Relaxed surfaces of RbN6Zr2Sc3 (P-3m1)

Miller indices refer to the conventional cell with roughly a = 3.2 Å, c = 17.2 Å. A slab's termination, or an adsorbate's site, needn't be the most stable one. Unless it was free, the lattice is the bulk crystal's, which may come from another functional.

A (01-14) slab (30 N, 5 Rb, 15 Sc and 10 Zr atoms), relaxed in r2SCAN:
60
Lattice="3.249 0 0 0 20.5159 0 0 0 26.2576" pbc="T T F"
Rb 0 0.015 7.636
N 1.625 2.575 7.9
Zr 0 3.796 8.21
N 1.625 5.66 8.391
Sc 0 7.103 8.524
N 1.625 8.751 8.622
Sc 0 10.224 8.682
N 1.625 11.844 8.715
Sc 0 13.338 8.738
N 1.625 14.942 8.708
Zr 0 16.558 8.736
N 1.625 17.926 8.707
N 0 3.95 10.324
Rb 1.625 1.499 10.543
Zr 1.625 5.271 10.6
N 0 7.044 10.7
Sc 1.625 8.576 10.79
N 0 16.549 10.847
Zr 1.625 18.351 10.815
N 0 10.201 10.868
Sc 1.625 11.749 10.892
N 0 13.374 10.899
Sc 1.625 14.931 10.936
N 0 19.633 11.078
N 1.625 5.515 12.766
Zr 0 6.809 13.031
Rb 0 3.087 13.129
N 1.625 8.587 13.076
Sc 0 10.108 13.094
N 1.625 11.749 13.136
Sc 0 13.345 13.129
N 1.625 14.942 13.122
Sc 0 16.582 13.164
N 1.625 18.104 13.181
Zr 0 19.882 13.227
N 1.625 0.659 13.492
N 0 7.058 15.179
Sc 1.625 11.759 15.321
Zr 1.625 8.339 15.443
N 0 10.142 15.411
N 0 13.316 15.358
Sc 1.625 14.942 15.365
N 0 16.489 15.39
Sc 1.625 18.114 15.467
N 0 19.646 15.558
Zr 1.625 0.904 15.657
Rb 1.625 4.676 15.714
N 0 2.224 15.933
Zr 0 10.132 17.522
Sc 0 13.352 17.52
N 1.625 14.847 17.543
N 1.625 8.764 17.551
N 1.625 11.749 17.55
Sc 0 16.466 17.575
N 1.625 17.939 17.636
Sc 0 19.588 17.733
N 1.625 0.515 17.867
Zr 0 2.379 18.047
N 1.625 3.6 18.357
Rb 0 6.159 18.621
